Relaxed structures: I4/mcm Ta2B(001) on Fm-3m TiN(100)

1 cell of Ta2B(001) on 4 of TiN(100), with [100] along [011]; the film is strained by +3.8% and +3.8% in the plane and −2.8% along its normal. The learned potential PET-MAD placed the film on the substrate, for up to three pairs of terminations. DFT then relaxed up to 6 Å on each side of the interface, with the rest of the substrate held and the rest of the film rigid, and the same atoms of each slab alone.

The interface (10 B, 24 N, 20 Ta and 24 Ti atoms), relaxed in r2SCAN+rVV10:
78
Lattice="5.9858 0 0 0 5.9858 0 0 0 35.84" pbc="T T F"
N 0.001 0 6.509
N 2.994 0 6.509
N 0.001 2.993 6.509
N 2.994 2.993 6.509
Ti 1.496 1.494 6.692
Ti 4.489 1.494 6.692
Ti 1.496 4.487 6.692
Ti 4.489 4.487 6.692
N 1.496 1.495 8.673
N 4.489 1.495 8.673
Ti 2.991 2.991 8.693
Ti 5.984 2.991 8.693
N 1.496 4.488 8.673
N 4.489 4.488 8.673
Ti 2.991 5.984 8.693
Ti 5.984 5.984 8.693
Ti 1.494 1.496 10.773
Ti 4.487 1.496 10.773
N -0.001 2.992 10.802
N 2.992 2.992 10.802
Ti 1.494 4.489 10.773
Ti 4.487 4.489 10.773
N -0.001 5.984 10.802
N 2.992 5.984 10.802
Ti 5.984 -0.001 12.889
N 1.495 1.498 12.894
N 4.489 1.495 12.894
Ti 2.99 2.992 12.889
Ti 5.984 2.992 12.909
N 1.492 4.49 12.894
N 4.486 4.487 12.894
Ti 2.991 5.985 12.912
Ti 1.506 1.505 15.041
Ti 4.497 1.483 15.041
N 2.991 2.992 14.982
N 5.984 2.992 15.008
Ti 1.486 4.501 15.041
Ti 4.476 4.48 15.041
N 2.991 5.985 15.005
N 5.984 5.985 14.982
Ti 2.991 2.992 17.036
Ti 2.991 5.985 17.043
Ti 5.984 5.985 17.035
N 1.534 1.537 17.144
N 4.529 1.456 17.144
Ti 5.984 2.992 17.063
N 4.448 4.447 17.144
N 1.453 4.528 17.144
Ta 4.838 1.127 19.283
Ta 1.864 1.846 19.283
Ta 4.118 4.138 19.283
Ta 1.144 4.858 19.283
B 5.984 2.992 20.483
B 2.991 5.985 20.627
Ta 0.971 0.992 21.672
Ta 3.984 2.02 21.672
Ta 1.998 3.965 21.672
Ta 5.011 4.992 21.672
B 2.991 5.985 22.742
B 5.984 2.992 22.848
Ta 4.987 0.99 24.055
Ta 2 1.994 24.055
Ta 3.982 3.989 24.054
Ta 0.995 4.994 24.054
B 5.983 2.991 25.248
B 2.992 5.984 25.249
Ta 0.991 0.991 26.424
Ta 3.984 2.001 26.423
Ta 1.997 3.985 26.422
Ta 4.991 4.993 26.423
B -0.001 2.993 27.575
B 2.992 5.983 27.574
Ta 4.966 1.019 28.791
Ta 1.973 1.978 28.789
Ta 4.015 4.016 28.795
Ta 1.02 4.966 28.793
B 2.992 0.002 29.388
B 0.002 2.99 29.39

The strained slab of I4/mcm Ta2B(001) alone (10 B and 20 Ta atoms), relaxed in r2SCAN+rVV10:
30
Lattice="5.9858 0 0 0 5.9858 0 0 0 23.04" pbc="T T F"
Ta 4.996 0.966 6.475
Ta 2.022 2.002 6.475
Ta 3.961 3.978 6.475
Ta 0.987 5.012 6.475
B 5.984 2.99 7.553
B 2.991 5.982 7.613
Ta 1.006 1.013 8.797
Ta 4.008 1.982 8.797
Ta 1.975 3.997 8.797
Ta 4.977 4.966 8.797
B 2.991 5.982 9.918
B 5.984 2.989 9.962
Ta 4.993 0.984 11.181
Ta 2.003 1.998 11.181
Ta 3.979 3.98 11.181
Ta 0.99 4.994 11.181
B 5.984 2.988 12.378
B 2.993 5.981 12.379
Ta 0.991 0.988 13.553
Ta 3.984 1.998 13.553
Ta 1.997 3.982 13.552
Ta 4.991 4.99 13.553
B 0 2.99 14.705
B 2.992 5.98 14.704
Ta 4.966 1.016 15.92
Ta 1.973 1.975 15.919
Ta 4.015 4.013 15.925
Ta 1.02 4.963 15.922
B 0.002 2.987 16.52
B 2.992 5.984 16.518

The interface (10 B, 24 N, 20 Ta and 24 Ti atoms), relaxed in r2SCAN+rVV10:
78
Lattice="5.9858 0 0 0 5.9858 0 0 0 36" pbc="T T F"
N 0.001 0 6.523
N 2.994 0 6.523
N 0.001 2.993 6.523
N 2.994 2.993 6.523
Ti 1.496 1.494 6.706
Ti 4.489 1.494 6.706
Ti 1.496 4.487 6.706
Ti 4.489 4.487 6.706
N 1.496 1.495 8.687
N 4.489 1.495 8.687
Ti 2.991 2.991 8.707
Ti 5.984 2.991 8.707
N 1.496 4.488 8.687
N 4.489 4.488 8.687
Ti 2.991 5.984 8.707
Ti 5.984 5.984 8.707
Ti 1.494 1.496 10.787
Ti 4.487 1.496 10.787
N -0.001 2.992 10.816
N 2.992 2.992 10.816
Ti 1.494 4.489 10.787
Ti 4.487 4.489 10.787
N -0.001 5.984 10.816
N 2.992 5.984 10.816
N 1.495 1.496 12.912
N 4.488 1.496 12.912
Ti 2.991 2.992 12.917
Ti 5.984 2.992 12.911
N 1.494 4.489 12.912
N 4.488 4.488 12.912
Ti 2.991 5.985 12.927
Ti 5.984 5.985 12.917
Ti 1.505 1.507 15.039
Ti 4.499 1.486 15.038
N 2.991 2.992 15.024
N 5.984 2.992 15.043
Ti 1.484 4.498 15.038
Ti 4.478 4.478 15.038
N 2.991 5.985 15.042
N 5.984 5.985 15.024
Ti 2.991 2.992 17.083
Ti 2.991 5.985 17.121
Ti 5.984 5.985 17.083
N 4.522 1.444 17.152
N 1.547 1.53 17.152
Ti 5.984 2.992 17.204
N 1.46 4.541 17.152
N 4.436 4.454 17.152
B 5.985 2.992 19.277
Ta 4.86 1.101 19.397
Ta 1.89 1.867 19.396
Ta 4.093 4.116 19.397
Ta 1.123 4.884 19.397
B 2.992 5.985 20.746
B 5.984 2.992 20.953
Ta 1.015 0.94 21.828
Ta 3.933 1.975 21.828
Ta 2.05 4.009 21.828
Ta 4.968 5.043 21.828
B 5.984 2.992 22.86
B 2.991 5.985 22.962
Ta 4.99 0.991 24.207
Ta 1.998 1.999 24.207
Ta 3.984 3.985 24.208
Ta 0.992 4.992 24.207
B 5.985 2.991 25.353
B 2.994 5.984 25.449
Ta 1.001 1.003 26.582
Ta 3.998 1.992 26.579
Ta 1.986 3.993 26.579
Ta 4.984 4.98 26.579
B 0.001 2.994 27.742
B 2.993 5.984 27.734
Ta 5.014 1.035 28.916
Ta 1.957 2.024 28.915
Ta 4.027 3.966 28.916
Ta 0.974 4.949 28.918
B 0.001 2.991 29.542

The strained slab of I4/mcm Ta2B(001) alone (10 B and 20 Ta atoms), relaxed in r2SCAN+rVV10:
30
Lattice="5.9858 0 0 0 5.9858 0 0 0 24" pbc="T T F"
B 5.983 2.989 6.648
Ta 5.017 1.026 7.284
Ta 1.96 2.024 7.285
Ta 4.021 3.956 7.284
Ta 0.963 4.951 7.284
B 2.99 5.981 8.443
B 5.983 2.989 8.466
Ta 0.999 0.997 9.623
Ta 3.99 1.987 9.623
Ta 1.989 3.991 9.624
Ta 4.981 4.981 9.624
B 5.982 2.989 10.828
B 2.99 5.982 10.756
Ta 4.988 0.988 12.004
Ta 1.996 1.996 12.005
Ta 3.982 3.982 12.005
Ta 0.99 4.989 12.004
B 5.983 2.988 13.15
B 2.992 5.981 13.246
Ta 0.999 1 14.379
Ta 3.996 1.989 14.376
Ta 1.984 3.99 14.376
Ta 4.982 4.977 14.376
B 5.985 2.991 15.539
B 2.991 5.981 15.531
Ta 5.012 1.032 16.713
Ta 1.955 2.021 16.712
Ta 4.025 3.963 16.713
Ta 0.972 4.947 16.715
B 5.985 2.988 17.339

The interface (10 B, 24 N, 20 Ta and 24 Ti atoms), relaxed in r2SCAN+rVV10:
78
Lattice="5.9858 0 0 0 5.9858 0 0 0 35.84" pbc="T T F"
N 0.001 0 6.705
N 2.994 0 6.705
N 0.001 2.993 6.705
N 2.994 2.993 6.705
Ti 1.496 1.494 6.888
Ti 4.489 1.494 6.888
Ti 1.496 4.487 6.888
Ti 4.489 4.487 6.888
N 1.496 1.495 8.869
N 4.489 1.495 8.869
Ti 2.991 2.991 8.889
Ti 5.984 2.991 8.889
N 1.496 4.488 8.869
N 4.489 4.488 8.869
Ti 2.991 5.984 8.889
Ti 5.984 5.984 8.889
Ti 1.494 1.496 10.969
Ti 4.487 1.496 10.969
N -0.001 2.992 10.998
N 2.992 2.992 10.998
Ti 1.494 4.489 10.969
Ti 4.487 4.489 10.969
N -0.001 5.984 10.998
N 2.992 5.984 10.998
N 1.494 1.496 13.087
N 4.487 1.495 13.087
Ti 2.991 2.992 13.107
Ti 5.984 2.992 13.133
N 1.495 4.49 13.087
N 4.489 4.489 13.087
Ti 2.991 5.985 13.133
Ti 5.984 5.985 13.105
Ti 1.489 1.498 15.205
Ti 4.485 1.49 15.205
N 2.991 2.992 15.238
N 5.984 2.992 15.228
Ti 1.497 4.494 15.205
Ti 4.493 4.486 15.205
N 2.991 5.985 15.228
N 5.984 5.985 15.244
N 1.452 1.531 17.331
N 4.452 1.453 17.331
Ti 5.984 2.992 17.277
N 1.53 4.531 17.331
N 4.53 4.453 17.331
Ti 2.991 5.985 17.277
Ti 2.991 2.992 17.453
Ti 5.984 5.985 17.501
B 2.991 2.992 19.495
B 5.984 5.985 19.577
Ta 4.051 1.065 19.786
Ta 1.064 1.933 19.786
Ta 4.918 4.051 19.786
Ta 1.932 4.919 19.785
B 2.992 2.991 21.162
B 5.984 5.984 21.286
Ta 2.033 1.013 22.247
Ta 4.97 2.032 22.247
Ta 1.013 3.95 22.247
Ta 3.951 4.97 22.247
B 5.984 5.984 23.237
B 2.991 2.991 23.55
Ta 3.984 0.991 24.618
Ta 0.991 1.998 24.617
Ta 4.99 3.983 24.617
Ta 1.998 4.991 24.618
B 2.993 2.99 25.709
B 5.985 5.983 25.937
Ta 2.003 1.037 26.996
Ta 4.945 2.006 26.994
Ta 1.038 3.978 27
Ta 3.978 4.946 26.997
B -0.001 0 28.013
B 2.99 2.988 28.346
Ta 4.045 0.916 29.291
Ta 0.908 1.932 29.293
Ta 5.073 4.039 29.284
Ta 1.939 5.084 29.289

The strained slab of I4/mcm Ta2B(001) alone (10 B and 20 Ta atoms), relaxed in r2SCAN+rVV10:
30
Lattice="5.9858 0 0 0 5.9858 0 0 0 23.04" pbc="T T F"
B 2.991 2.988 6.493
B 5.984 5.98 6.56
Ta 3.998 1.004 7.124
Ta 1.007 1.981 7.124
Ta 4.975 3.994 7.123
Ta 1.984 4.971 7.122
B 2.991 2.987 8.297
B 5.984 5.981 8.423
Ta 2.02 1.014 9.483
Ta 4.964 2.017 9.483
Ta 1.018 3.959 9.482
Ta 3.962 4.96 9.482
B 5.984 5.98 10.51
B 2.991 2.987 10.792
Ta 3.983 0.987 11.86
Ta 0.991 1.995 11.859
Ta 4.989 3.98 11.859
Ta 1.997 4.988 11.859
B 2.992 2.986 12.951
B 5.984 5.979 13.178
Ta 2.003 1.033 14.238
Ta 4.944 2.003 14.236
Ta 1.038 3.975 14.241
Ta 3.977 4.942 14.239
B 5.984 5.983 15.255
B 2.989 2.985 15.588
Ta 4.044 0.912 16.532
Ta 0.907 1.928 16.534
Ta 5.073 4.035 16.526
Ta 1.938 5.081 16.531
